Relaxed surfaces of GeP3Sc4 (Pm-3m)

Miller indices refer to the conventional cell with roughly a = 5.4 Å. A slab's termination, or an adsorbate's site, needn't be the most stable one. Unless it was free, the lattice is the bulk crystal's, which may come from another functional.

A (100) slab (2 Ge, 6 P and 8 Sc atoms), relaxed in r2SCAN with the first 8 atoms held:
16
Lattice="5.3672 0 0 0 5.3672 0 0 0 22.9508" pbc="T T F"
Ge 0 0 6.047
P 2.684 2.684 6.142
Sc 2.684 0 6.294
Sc 0 2.684 6.294
Sc 0 0 8.884
P 2.684 0 8.884
P 0 2.684 8.884
Sc 2.684 2.684 8.884
Ge 0 0 11.558
Sc 2.684 0 11.586
Sc 0 2.684 11.586
P 2.684 2.684 11.55
Sc 2.684 2.684 14.127
Sc 0 0 14.237
P 2.684 0 14.308
P 0 2.684 14.308

A (100) slab with H added as an adsorbate (2 Ge, 1 H, 6 P and 8 Sc atoms), relaxed in r2SCAN with the first 8 atoms held:
17
Lattice="5.3672 0 0 0 5.3672 0 0 0 22.9508" pbc="T T F"
P 2.684 0 6.148
P 0 2.684 6.148
Sc 0 0 6.21
Sc 2.684 2.684 6.315
Ge 0 0 8.884
Sc 2.684 0 8.884
Sc 0 2.684 8.884
P 2.684 2.684 8.884
Sc 5.36 0.007 11.562
P 0.011 2.687 11.564
Sc 2.69 2.677 11.577
P 2.68 5.356 11.564
Sc 0.008 2.568 14.135
Sc 2.799 5.359 14.135
P 2.699 2.668 14.273
Ge 0.138 5.229 14.426
H 4.557 0.81 15.32

A (100) slab with H added as an adsorbate (2 Ge, 1 H, 6 P and 8 Sc atoms), relaxed in r2SCAN with the first 8 atoms held:
17
Lattice="5.3672 0 0 0 5.3672 0 0 0 22.9508" pbc="T T F"
P 2.684 0 6.148
P 0 2.684 6.148
Sc 0 0 6.21
Sc 2.684 2.684 6.315
Ge 0 0 8.884
Sc 2.684 0 8.884
Sc 0 2.684 8.884
P 2.684 2.684 8.884
P 0.026 2.684 11.541
P 2.665 0 11.581
Sc 5.344 0 11.564
Sc 2.705 2.684 11.576
Sc 0.093 2.684 14.098
Sc 2.819 0 14.156
P 2.785 2.684 14.276
Ge 0.146 0 14.429
H 4.47 0 15.626

A (100) slab with H added as an adsorbate (2 Ge, 1 H, 6 P and 8 Sc atoms), relaxed in r2SCAN with the first 8 atoms held:
17
Lattice="5.3672 0 0 0 5.3672 0 0 0 22.9508" pbc="T T F"
P 2.684 0 6.148
P 0 2.684 6.148
Sc 0 0 6.21
Sc 2.684 2.684 6.315
Ge 0 0 8.884
Sc 2.684 0 8.884
Sc 0 2.684 8.884
P 2.684 2.684 8.884
Sc 0 0 11.572
P 2.684 0 11.555
P 0 2.684 11.555
Sc 2.684 2.684 11.569
Sc 2.684 0 14.107
Sc 0 2.684 14.107
P 2.684 2.684 14.301
Ge 0 0 14.375
H 0 0 15.938

A (100) slab with CO added as an adsorbate (1 C, 2 Ge, 1 O, 6 P and 8 Sc atoms), relaxed in r2SCAN with the first 8 atoms held:
18
Lattice="5.3672 0 0 0 5.3672 0 0 0 22.9508" pbc="T T F"
P 2.684 0 6.148
P 0 2.684 6.148
Sc 0 0 6.21
Sc 2.684 2.684 6.315
Ge 0 0 8.884
Sc 2.684 0 8.884
Sc 0 2.684 8.884
P 2.684 2.684 8.884
P 2.683 0 11.539
Sc 0 0 11.579
Sc 2.683 2.683 11.586
P 5.367 2.683 11.555
Sc 5.366 2.684 14.134
Sc 2.683 0.001 14.19
P 2.683 2.685 14.299
Ge 5.366 0.001 14.429
C 2.605 5.352 16.522
O 2.554 5.345 17.653

A (100) slab with CO added as an adsorbate (1 C, 2 Ge, 1 O, 6 P and 8 Sc atoms), relaxed in r2SCAN with the first 8 atoms held:
18
Lattice="5.3672 0 0 0 5.3672 0 0 0 22.9508" pbc="T T F"
Ge 0 0 6.047
P 2.684 2.684 6.142
Sc 2.684 0 6.294
Sc 0 2.684 6.294
Sc 0 0 8.884
P 2.684 0 8.884
P 0 2.684 8.884
Sc 2.684 2.684 8.884
Ge 0 0 11.539
Sc 2.684 0.001 11.589
Sc 0 2.684 11.59
P 2.684 2.684 11.553
Sc 2.684 2.684 14.118
Sc 0 0 14.261
P 2.684 0.001 14.321
P 0 2.685 14.321
C 0 0.036 16.611
O 0 0.061 17.741

A (100) slab with CO added as an adsorbate (1 C, 2 Ge, 1 O, 6 P and 8 Sc atoms), relaxed in r2SCAN with the first 8 atoms held:
18
Lattice="5.3672 0 0 0 5.3672 0 0 0 22.9508" pbc="T T F"
P 2.684 0 6.148
P 0 2.684 6.148
Sc 0 0 6.21
Sc 2.684 2.684 6.315
Ge 0 0 8.884
Sc 2.684 0 8.884
Sc 0 2.684 8.884
P 2.684 2.684 8.884
Sc 0 0.008 11.476
P 0 2.686 11.594
Sc 2.684 2.672 11.553
P 2.684 5.353 11.586
Sc 0 2.582 14.109
Sc 2.684 5.339 14.095
P 2.684 2.642 14.278
Ge 0 5.222 14.581
C 0 0.754 16.18
O 0 1.389 17.152
